Relaxed structures from a DFT study of Al on Y's site in Y2O3 (Ia-3)

They can include metastable forms and reference structures, such as a clean host or a free molecule. Learned potentials proposed many of the starting structures, and made any amorphous part.

A periodic cell (AlO96Y63), relaxed in r2SCAN:
160
Lattice="0 -10.6089 -10.6089 10.6089 0 10.6089 -10.6089 -10.6089 0" pbc="T T T"
O -1.589 -11.879 -9.449
O -4.137 -14.301 -9.339
O -6.572 -17.04 -8.979
Y -7.911 -18.616 -7.997
Y -4.958 -15.896 -7.961
Y -2.644 -13.255 -7.957
Y -0.327 -10.609 -7.956
O -6.578 -14.741 -6.907
O -4.031 -11.765 -6.911
O 1.313 -9.454 -6.914
O -6.232 -19.969 -6.812
O -4.175 -17.515 -6.582
O -1.155 -12.212 -6.58
O -8.972 -17.198 -6.471
O -3.693 -14.631 -6.461
O -1.589 -9.339 -6.463
Y -5.308 -13.256 -5.646
Y 0.028 -7.961 -5.65
Y -2.661 -16.257 -5.304
Y -7.954 -15.569 -5.305
Y -2.651 -10.95 -5.303
Y 2.684 -10.335 -5.344
Y -5.29 -18.618 -5.011
Y 0.004 -13.257 -4.96
O -6.898 -17.218 -4.186
O -3.697 -19.941 -4.147
O -1.616 -14.641 -4.145
O 1.577 -11.873 -4.116
O -3.699 -9.335 -4.136
O -1.169 -17.519 -4.032
O -6.463 -14.308 -4.018
O -4.156 -12.211 -4.024
O 1.165 -9.008 -4.032
O -1.154 -6.915 -4.032
O 4.038 -9.46 -3.758
O -4.049 -17.095 -3.713
O 1.27 -14.755 -3.7
O -9.331 -14.745 -3.689
O -1.287 -11.768 -3.694
Y -5.646 -15.913 -2.651
Y -0.348 -15.913 -2.651
Y -2.659 -13.261 -2.653
Y 2.647 -13.26 -2.656
Y 0.339 -10.608 -2.651
Y 5.644 -10.613 -2.657
Y 2.653 -7.968 -2.674
Y -0.339 -5.304 -2.651
Y -2.659 -18.565 -2.649
Y -7.956 -13.25 -2.629
Y -4.965 -10.605 -2.645
Y -2.649 -7.957 -2.649
O -1.287 -20.058 -1.608
O 1.27 -17.072 -1.603
O -4.049 -14.731 -1.59
O 4.026 -11.76 -1.613
O -1.292 -9.459 -1.588
O 1.278 -6.473 -1.613
O -6.571 -11.758 -1.544
O -1.169 -14.307 -1.271
O -9.445 -12.21 -1.27
O 1.155 -12.222 -1.264
O -4.148 -9.002 -1.256
O 6.453 -9.007 -1.278
O 4.146 -6.91 -1.284
O -1.154 -3.694 -1.27
O -1.616 -17.186 -1.158
O 3.692 -14.633 -1.153
O -3.698 -11.886 -1.155
O 6.911 -11.883 -1.166
O 1.607 -9.335 -1.159
O -1.604 -6.579 -1.159
O -6.898 -14.609 -1.117
Y 0.004 -18.57 -0.343
Y 5.302 -13.262 -0.347
Y -5.291 -13.208 -0.291
Y -0.01 -7.962 -0.34
Y 2.652 -16.262 0.008
Y -2.661 -15.57 0.002
Y 2.643 -10.958 0.002
Y -7.926 -10.883 0.042
Y -2.694 -10.268 0.016
Y 7.958 -10.267 0
Y 2.655 -5.649 0.002
Y -2.645 -4.963 0.005
Y -5.341 -7.957 0.342
Y 5.301 -7.962 0.344
Y 0.028 -2.647 0.348
Y -0.011 -13.262 0.351
O -7.057 -9.141 0.964
O 1.595 -14.641 1.161
O -1.629 -11.878 1.156
O 3.69 -9.339 1.161
O -3.689 -6.603 1.168
O 6.916 -6.587 1.159
O 1.637 -4.02 1.168
O 1.168 -17.535 1.286
O -4.175 -14.312 1.28
O 4.139 -12.221 1.274
O -1.225 -9.001 1.282
O 9.455 -9.005 1.278
O 1.152 -6.915 1.273
O -6.232 -11.858 1.51
O -1.3 -14.742 1.623
O 1.257 -11.766 1.617
O 6.578 -9.453 1.609
O 4.031 -6.477 1.605
O -1.267 -4.14 1.609
O 1.313 -1.155 1.612
O -4.194 -9.57 1.693
Y -2.7 -13.244 2.631
Y 0.349 -15.924 2.655
Y 2.646 -13.261 2.654
Al -5.386 -10.609 2.653
Y -0.37 -10.609 2.653
Y 4.955 -10.609 2.653
Y -2.7 -7.974 2.676
Y 2.646 -7.957 2.653
Y 7.965 -7.963 2.655
Y 0.349 -5.293 2.652
Y 5.651 -5.321 2.659
Y 2.698 -2.601 2.695
O -4.194 -11.648 3.613
O 1.257 -9.452 3.689
O -1.3 -6.476 3.684
O 9.342 -6.469 3.697
O 4.037 -4.178 3.677
O 1.152 -14.303 4.033
O -1.225 -12.217 4.024
O 4.139 -8.997 4.033
O 6.472 -6.917 4.037
O 1.168 -3.683 4.021
O 3.69 -11.879 4.145
O 1.595 -6.577 4.146
O 6.92 -4.006 4.139
O -1.629 -9.339 4.15
O 3.552 -1.468 4.343
Y -0.012 -7.956 4.956
Y 5.268 -2.652 4.965
Y -2.694 -10.949 5.291
Y 2.643 -10.259 5.305
Y 7.964 -5.646 5.302
Y 2.652 -4.956 5.298
Y -0.01 -13.256 5.646
Y 5.302 -7.955 5.654
O 1.607 -11.883 6.466
O 3.692 -6.585 6.46
O 9.005 -4.03 6.466
O 1.155 -8.995 6.571
O 4.146 -3.713 6.588
O 6.461 -1.606 6.563
O -1.291 -11.758 6.894
O 4.026 -9.458 6.92
O 6.583 -6.464 6.912
Y 0.339 -10.61 7.958
Y 2.647 -7.957 7.963
Y 4.962 -5.304 7.958
Y 7.96 -2.652 7.956
O 6.583 -4.145 9.003
O 4.145 -6.896 9.328
O 1.577 -9.345 9.423

A periodic cell (AlO96Y63, charge -1, net moment 1 μB), relaxed in r2SCAN:
160
Lattice="0 -10.6089 -10.6089 10.6089 0 10.6089 -10.6089 -10.6089 0" pbc="T T T"
O -1.588 -11.878 -9.447
O -4.148 -14.312 -9.328
O -6.559 -17.009 -9.075
Y -2.656 -13.269 -7.959
Y -0.314 -10.6 -7.953
Y -7.827 -18.55 -7.911
Y -5.001 -15.964 -7.897
O -6.571 -14.67 -6.938
O -4.029 -11.765 -6.914
O 1.325 -9.438 -6.901
O -6.21 -20.056 -6.815
O -4.058 -17.547 -6.568
O -1.151 -12.212 -6.582
O -9.079 -17.173 -6.456
O -1.596 -9.344 -6.469
O -3.695 -14.639 -6.449
Y -5.311 -13.253 -5.652
Y 0.017 -7.963 -5.644
Y -7.895 -15.63 -5.358
Y -2.646 -16.265 -5.308
Y -2.65 -10.954 -5.307
Y 2.69 -10.335 -5.35
Y -5.367 -18.539 -5.071
Y 0.008 -13.254 -4.96
O -3.699 -19.936 -4.16
O -6.937 -17.186 -4.055
O -1.604 -14.637 -4.143
O 1.57 -11.868 -4.112
O -3.696 -9.334 -4.14
O -1.163 -17.522 -4.033
O -6.451 -14.305 -4.023
O -4.152 -12.206 -4.025
O 1.157 -9.006 -4.019
O -1.163 -6.912 -4.027
O 4.031 -9.439 -3.766
O -4.058 -17.075 -3.719
O -9.323 -14.754 -3.692
O 1.275 -14.753 -3.699
O -1.288 -11.767 -3.694
Y -2.674 -18.568 -2.67
Y -0.348 -15.915 -2.652
Y -2.66 -13.265 -2.658
Y 2.654 -13.253 -2.663
Y 0.339 -10.606 -2.651
Y 5.643 -10.592 -2.68
Y 2.651 -7.97 -2.652
Y -0.332 -5.301 -2.652
Y -5.655 -15.913 -2.638
Y -7.957 -13.262 -2.639
Y -4.964 -10.607 -2.646
Y -2.649 -7.954 -2.648
O -1.286 -20.055 -1.609
O 1.265 -17.078 -1.617
O -4.045 -14.723 -1.581
O 4.028 -11.751 -1.623
O -1.293 -9.456 -1.593
O 1.271 -6.471 -1.593
O -6.571 -11.752 -1.538
O -1.168 -14.306 -1.274
O -9.443 -12.21 -1.268
O 1.159 -12.226 -1.268
O -4.145 -9.006 -1.264
O 6.452 -9.003 -1.28
O -1.156 -3.693 -1.268
O -1.617 -17.185 -1.161
O 3.695 -14.626 -1.165
O -3.694 -11.885 -1.158
O 6.91 -11.88 -1.172
O 4.144 -6.911 -1.248
O -1.61 -6.579 -1.155
O -6.899 -14.606 -1.109
O 1.594 -9.341 -1.142
Y 0.011 -18.562 -0.331
Y 5.306 -13.266 -0.341
Y -5.291 -13.206 -0.29
Y -0.012 -7.961 -0.337
Y 2.643 -16.253 -0.002
Y -2.661 -15.57 -0.001
Y 2.646 -10.959 -0.002
Y -2.689 -10.271 0.013
Y 7.96 -10.268 -0.005
Y 2.656 -5.65 0.01
Y -2.659 -4.967 0.021
Y -7.915 -10.862 0.061
Y -0.011 -13.261 0.346
Y -5.342 -7.952 0.33
Y 5.303 -7.963 0.349
Y 0.028 -2.645 0.348
O -7.023 -9.143 1.005
O 1.59 -14.627 1.152
O -1.63 -11.882 1.155
O 3.691 -9.338 1.162
O -3.684 -6.618 1.177
O 6.916 -6.588 1.158
O 1.637 -4.017 1.17
O 1.174 -17.51 1.286
O -4.177 -14.313 1.281
O 4.141 -12.208 1.266
O -1.202 -9.017 1.275
O 9.454 -9.005 1.278
O 1.155 -6.916 1.279
O -6.228 -11.877 1.512
O -1.307 -14.739 1.613
O 1.255 -11.756 1.605
O 6.579 -9.458 1.606
O 4.032 -6.478 1.617
O -1.266 -4.143 1.612
O 1.317 -1.154 1.615
O -4.17 -9.583 1.68
Y -2.697 -13.245 2.633
Al -5.37 -10.617 2.634
Y 0.336 -15.925 2.654
Y 2.642 -13.253 2.651
Y -0.364 -10.618 2.654
Y 4.955 -10.609 2.652
Y -2.674 -7.981 2.67
Y 2.649 -7.959 2.655
Y 7.962 -7.966 2.656
Y 0.356 -5.294 2.653
Y 5.654 -5.323 2.66
Y 2.699 -2.603 2.695
O -4.187 -11.669 3.601
O 1.265 -9.455 3.69
O -1.262 -6.482 3.68
O 9.309 -6.466 3.689
O 4.039 -4.184 3.671
O 1.162 -14.297 4.023
O -1.219 -12.225 4.023
O 4.143 -8.994 4.033
O 6.464 -6.921 4.037
O 1.166 -3.688 4.022
O 3.691 -11.86 4.142
O -1.607 -9.349 4.148
O 1.609 -6.58 4.149
O 6.92 -4.011 4.139
O 3.518 -1.511 4.377
Y -0.003 -7.96 4.955
Y 5.269 -2.653 4.961
Y -2.699 -10.941 5.29
Y 2.646 -10.26 5.306
Y 7.961 -5.646 5.303
Y 2.656 -4.953 5.297
Y 0.007 -13.271 5.643
Y 5.302 -7.956 5.655
O 1.611 -11.883 6.467
O 3.691 -6.585 6.453
O 9.006 -4.031 6.465
O 1.156 -9.001 6.573
O 4.152 -3.718 6.584
O 6.46 -1.606 6.557
O -1.288 -11.76 6.894
O 4.028 -9.46 6.918
O 6.58 -6.464 6.912
Y 0.34 -10.613 7.962
Y 2.645 -7.957 7.959
Y 4.961 -5.304 7.956
Y 7.961 -2.65 7.955
O 6.584 -4.147 9.004
O 4.145 -6.905 9.302
O 1.583 -9.34 9.43
